Relaxed structures: Ti2Ni3

Films of Ti2Ni3 with (001) faces were cut to different thicknesses. Each has the bulk's composition, and bare surfaces. Indices refer to the conventional cell of the ordered crystal (Cmcm). The in-plane lattice was held at the bulk's, and all atoms relaxed.

The (001) surface of Ti2Ni3 (Cmcm), 4.3 Å film, relaxed in r2SCAN:
10
Lattice="4.433 0 0 -2.2165 6.6242 0 0 0 15.1374" pbc="T T F"
Ti 1.108 1.483 6.476
Ti -1.108 5.141 6.476
Ni 3.325 2.573 6.627
Ni 1.108 4.052 6.627
Ni 3.325 0 6.733
Ni 1.108 0 8.404
Ni 1.108 2.573 8.51
Ni -1.108 4.052 8.51
Ti 3.325 1.483 8.661
Ti 1.108 5.141 8.661

The (001) surface of Ti2Ni3 (Cmcm), 4.3 Å film, relaxed in PBEsol:
10
Lattice="4.4159 0 0 -2.2079 6.5807 0 0 0 15.1374" pbc="T T F"
Ti 1.104 1.47 6.477
Ti -1.104 5.111 6.477
Ni 3.312 2.558 6.625
Ni 1.104 4.023 6.625
Ni 3.312 0 6.734
Ni 1.104 0 8.404
Ni 1.104 2.558 8.512
Ni -1.104 4.023 8.512
Ti 3.312 1.47 8.661
Ti 1.104 5.111 8.661

The (001) surface of Ti2Ni3 (Cmcm), 6.4 Å film, relaxed in r2SCAN:
15
Lattice="4.433 0 0 -2.2165 6.6242 0 0 0 17.2747" pbc="T T F"
Ti 1.052 1.483 6.46
Ti -1.165 5.141 6.46
Ni 3.268 2.653 6.611
Ni 1.052 3.971 6.611
Ni 3.268 0 6.665
Ni 1.052 0 8.637
Ti 3.268 1.466 8.637
Ni 1.052 2.543 8.637
Ni -1.165 4.081 8.637
Ti 1.052 5.159 8.637
Ni 3.268 0 10.609
Ni 3.268 2.653 10.663
Ni 1.052 3.971 10.663
Ti 1.052 1.483 10.815
Ti -1.165 5.141 10.815

The (001) surface of Ti2Ni3 (Cmcm), 6.4 Å film, relaxed in PBEsol:
15
Lattice="4.4159 0 0 -2.2079 6.5807 0 0 0 17.2747" pbc="T T F"
Ti 1.048 1.465 6.47
Ti -1.16 5.116 6.47
Ni 3.256 2.637 6.61
Ni 1.048 3.943 6.61
Ni 3.256 0 6.667
Ni 1.047 0 8.637
Ti 3.255 1.455 8.637
Ni 1.046 2.531 8.637
Ni -1.161 4.05 8.637
Ti 1.047 5.126 8.637
Ni 3.256 0 10.608
Ni 3.256 2.637 10.664
Ni 1.048 3.943 10.664
Ti 1.048 1.465 10.805
Ti -1.16 5.116 10.805

The (001) surface of Ti2Ni3 (Cmcm), 8.5 Å film, relaxed in r2SCAN:
20
Lattice="4.433 0 0 -2.2165 6.6242 0 0 0 19.4121" pbc="T T F"
Ti 1.183 1.496 6.448
Ti -1.033 5.128 6.448
Ni 3.375 2.63 6.601
Ni 1.159 3.994 6.601
Ni 3.41 0 6.654
Ni 1.31 0 8.468
Ti 3.442 1.445 8.64
Ni 1.303 2.603 8.617
Ni -0.913 4.021 8.617
Ti 1.226 5.18 8.64
Ti 0.991 1.445 10.772
Ni 3.13 2.603 10.795
Ni 0.913 4.021 10.795
Ti -1.226 5.18 10.772
Ni 3.123 0 10.944
Ni 1.023 0 12.759
Ni 1.058 2.63 12.811
Ni -1.159 3.994 12.811
Ti 3.25 1.496 12.964
Ti 1.033 5.128 12.964

The (001) surface of Ti2Ni3 (Cmcm), 8.5 Å film, relaxed in PBEsol:
20
Lattice="4.4159 0 0 -2.2079 6.5807 0 0 0 19.4121" pbc="T T F"
Ti 1.134 1.481 6.461
Ti -1.073 5.1 6.461
Ni 3.31 2.615 6.607
Ni 1.102 3.966 6.607
Ni 3.355 0 6.662
Ni 1.288 0 8.474
Ti 3.422 1.433 8.646
Ni 1.295 2.59 8.622
Ni -0.913 3.991 8.622
Ti 1.214 5.148 8.646
Ti 0.994 1.433 10.766
Ni 3.121 2.59 10.79
Ni 0.913 3.991 10.79
Ti -1.214 5.148 10.766
Ni 3.128 0 10.938
Ni 1.061 0 12.75
Ni 1.106 2.615 12.805
Ni -1.102 3.966 12.805
Ti 3.281 1.481 12.951
Ti 1.073 5.1 12.951
